Relaxed crystal structures

GaAl2BN4 (P42/mmc), relaxed in r2SCAN:
{"group": "P4_2/mmc", "cell": {"a": 3.145, "c": 18.196}, "sites": [["Ga", "2e", 0, 0, 0.25], ["Al", "4h", 0.5, 0.5, 0.1284], ["B", "2c", 0, 0.5, 0], ["N", "4i", 0, 0.5, 0.0728], ["N", "4i", 0, 0.5, 0.3134]]}

GaAl2BN4 (Pmn21), relaxed in r2SCAN:
{"group": "Pmn2_1", "cell": {"a": 5.996, "b": 5.159, "c": 4.837}, "sites": [["Al", "4b", 0.2515, 0.3278, 0], ["Ga", "2a", 0, 0.8464, 1.0009], ["B", "2a", 0, 0.1737, 0.5056], ["N", "2a", 0, 0.1858, 0.8351], ["N", "2a", 0, 0.8759, 0.4052], ["N", "4b", 0.2178, 0.3233, 0.3894]]}

GaAl2BN4 (P21), relaxed in r2SCAN:
{"group": "P2_1", "cell": {"a": 3.106, "b": 4.333, "c": 11.78, "beta": 94.29}, "sites": [["B", "2a", 0.0602, 0.43, 0.0559], ["N", "2a", 0.8896, 0.7413, 0.0466], ["Ga", "2a", 0.6661, -0.0101, 0.1644], ["N", "2a", 0.1675, 0.2787, 0.1681], ["Al", "2a", 0.1945, 0.5146, 0.3023], ["N", "2a", 0.6939, 0.7586, 0.3052], ["Al", "2a", 0.7311, 0.0145, 0.4346], ["N", "2a", 0.231, 0.2626, 0.4335]]}

GaAl2BN4 (P21), relaxed in r2SCAN:
{"group": "P2_1", "cell": {"a": 3.082, "b": 4.397, "c": 11.708, "beta": 96.26}, "sites": [["B", "2a", 0.0393, 0.43, 0.0552], ["N", "2a", 0.9099, 0.751, 0.0499], ["Al", "2a", 0.6297, -0.0087, 0.1583], ["N", "2a", 0.1269, 0.2686, 0.1658], ["Al", "2a", 0.1675, 0.5215, 0.2962], ["N", "2a", 0.6654, 0.7636, 0.294], ["Ga", "2a", 0.721, 0.0195, 0.4306], ["N", "2a", 0.2207, 0.2813, 0.4292]]}

GaAl2BN4 (P21), relaxed in r2SCAN:
{"group": "P2_1", "cell": {"a": 3.141, "b": 4.359, "c": 58.879, "beta": 90.26}, "sites": [["B", "2a", 0.4447, 0.4122, 0.0102], ["N", "2a", 0.4469, 0.7452, 0.0102], ["B", "2a", 0.34, 0.9121, 0.0306], ["N", "2a", 0.3356, 0.2451, 0.0305], ["B", "2a", 0.2375, 0.4122, 0.0511], ["N", "2a", 1.2357, 0.7452, 0.051], ["B", "2a", 1.1295, 0.9106, 0.0715], ["N", "2a", 0.1596, 0.2454, 0.0719], ["B", "2a", 0.1301, 0.425, 0.0928], ["N", "2a", 1.0083, 0.743, 0.0916], ["Ga", "2a", 0.7269, 0.9855, 0.1143], ["N", "2a", 0.2268, 0.273, 0.1149], ["Al", "2a", 0.2199, 0.5116, 0.1415], ["N", "2a", 0.718, 0.752, 0.1422], ["Al", "2a", 0.7208, 0.0112, 0.1678], ["N", "2a", 0.2209, 0.2532, 0.1672], ["Ga", "2a", 0.2235, 0.5101, 0.1945], ["N", "2a", 0.7235, 0.7731, 0.1945], ["Al", "2a", 0.7258, 0.0108, 0.2213], ["N", "2a", 0.2259, 0.2534, 0.2218], ["Al", "2a", 0.2281, 0.5108, 0.2476], ["N", "2a", 0.7281, 0.7534, 0.2471], ["Ga", "2a", 0.7304, 0.0101, 0.2743], ["N", "2a", 0.2304, 0.2732, 0.2743], ["Al", "2a", 0.2327, 0.5108, 0.301], ["N", "2a", 0.7328, 0.7534, 0.3016], ["Al", "2a", 0.735, 0.0108, 0.3274], ["N", "2a", 0.235, 0.2534, 0.3269], ["Ga", "2a", 0.2373, 0.5101, 0.3541], ["N", "2a", 0.7373, 0.7732, 0.3541], ["Al", "2a", 0.7396, 0.0108, 0.3808], ["N", "2a", 0.2397, 0.2534, 0.3813], ["Al", "2a", 0.2419, 0.5108, 0.4072], ["N", "2a", 0.7419, 0.7534, 0.4066], ["Ga", "2a", 0.7442, 0.01, 0.4339], ["N", "2a", 0.2443, 0.2732, 0.4339], ["Al", "2a", 0.2466, 0.5102, 0.4607], ["N", "2a", 0.7466, 0.7538, 0.4611], ["Al", "2a", 0.7489, 0.0103, 0.487], ["N", "2a", 0.2489, 0.2571, 0.4868]]}

GaAl2BN4 (Pc), relaxed in r2SCAN:
{"group": "Pc", "cell": {"a": 48.848, "b": 3.173, "c": 5.226, "beta": 89.59}, "sites": [["N", "2a", 0, 0.2165, 0], ["Ga", "2a", 0.0145, 0.2792, 0.3344], ["N", "2a", 0.0542, 0.2584, 0.3359], ["Al", "2a", 0.067, 0.2447, -0.0046], ["N", "2a", 0.1053, 0.2479, -0.011], ["Al", "2a", 0.1183, 0.2513, 0.3278], ["N", "2a", 0.1566, 0.2505, 0.3304], ["Ga", "2a", 0.1711, 0.2496, -0.0112], ["N", "2a", 0.2108, 0.2499, -0.0167], ["Al", "2a", 0.2235, 0.2501, 0.3223], ["N", "2a", 0.2619, 0.25, 0.3236], ["Al", "2a", 0.2749, 0.25, -0.017], ["N", "2a", 0.3132, 0.25, -0.0234], ["Al", "2a", 0.3262, 0.25, 0.3154], ["N", "2a", 0.3644, 0.25, 0.318], ["Ga", "2a", 0.379, 0.25, -0.0236], ["N", "2a", 0.4187, 0.25, -0.0291], ["Al", "2a", 0.4314, 0.25, 0.3099], ["N", "2a", 0.4698, 0.25, 0.3111], ["Al", "2a", 0.4827, 0.25, -0.0295], ["N", "2a", 0.5211, 0.2501, -0.0359], ["Al", "2a", 0.534, 0.2499, 0.3029], ["N", "2a", 0.5723, 0.2496, 0.3054], ["Ga", "2a", 0.5869, 0.2505, -0.0362], ["N", "2a", 0.6265, 0.2515, -0.0417], ["Al", "2a", 0.6393, 0.2481, 0.2973], ["N", "2a", 0.6776, 0.2438, 0.2985], ["Al", "2a", 0.6906, 0.258, -0.0419], ["N", "2a", 0.7289, 0.2775, -0.0503], ["Ga", "2a", 0.7435, 0.2213, 0.2854], ["N", "2a", 0.7815, 0.0441, 0.2665], ["B", "2a", 0.7951, -0.0024, 0.5156], ["N", "2a", 0.8254, -0.0013, 0.5138], ["B", "2a", 0.8392, -0.0029, 0.7629], ["N", "2a", 0.8693, -0.0011, 0.7608], ["B", "2a", 0.8831, 0.0022, 0.0099], ["N", "2a", 0.9133, 0.0065, 0.0079], ["B", "2a", 0.927, 0.0004, 0.257], ["N", "2a", 0.9573, 0.0001, 0.2548], ["B", "2a", 0.9704, 0.0758, 0.004]]}

GaAl2BN4 (Pc), relaxed in r2SCAN:
{"group": "Pc", "cell": {"a": 9.678, "b": 3.144, "c": 5.236, "beta": 89.01}, "sites": [["N", "2a", 0, 0.2222, 0], ["Ga", "2a", 0.0735, 0.2743, 0.3323], ["N", "2a", 0.2727, 0.2516, 0.333], ["Al", "2a", 0.3388, 0.2526, -0.0075], ["N", "2a", 0.5315, 0.2701, 0.9813], ["Al", "2a", 0.5991, 0.2262, 0.3133], ["N", "2a", 0.786, 0.0548, 0.2753], ["B", "2a", 0.8506, 0.078, 0.0141]]}

GaAl2BN4 (P21), relaxed in r2SCAN:
{"group": "P2_1", "cell": {"a": 3.116, "b": 4.387, "c": 23.52, "beta": 92.84}, "sites": [["Ga", "2a", 0.1392, 0.0005, 0.2007], ["Ga", "2a", 0.2874, 1, 0.5998], ["Al", "2a", 0.1875, 1.0008, 0.3333], ["Al", "2a", 0.2376, 1.0008, 0.4671], ["Al", "2a", 0.3375, 1.0013, 0.7326], ["Al", "2a", 0.3702, 0.9734, 0.8679], ["B", "2a", 0.0283, 0.8952, 0.9738], ["B", "2a", 0.0057, 0.9094, 0.0795], ["N", "2a", 0.0094, 0.2301, 0.9731], ["N", "2a", 0.0955, 0.7303, 0.9217], ["N", "2a", 0.1248, 0.7463, 0.1332], ["N", "2a", 0.1632, 0.7443, 0.2687], ["N", "2a", 0.2126, 0.7639, 0.4002], ["N", "2a", 0.2619, 0.7444, 0.5316], ["N", "2a", 0.313, 0.7445, 0.668], ["N", "2a", 0.3625, 0.7626, 0.7991]]}
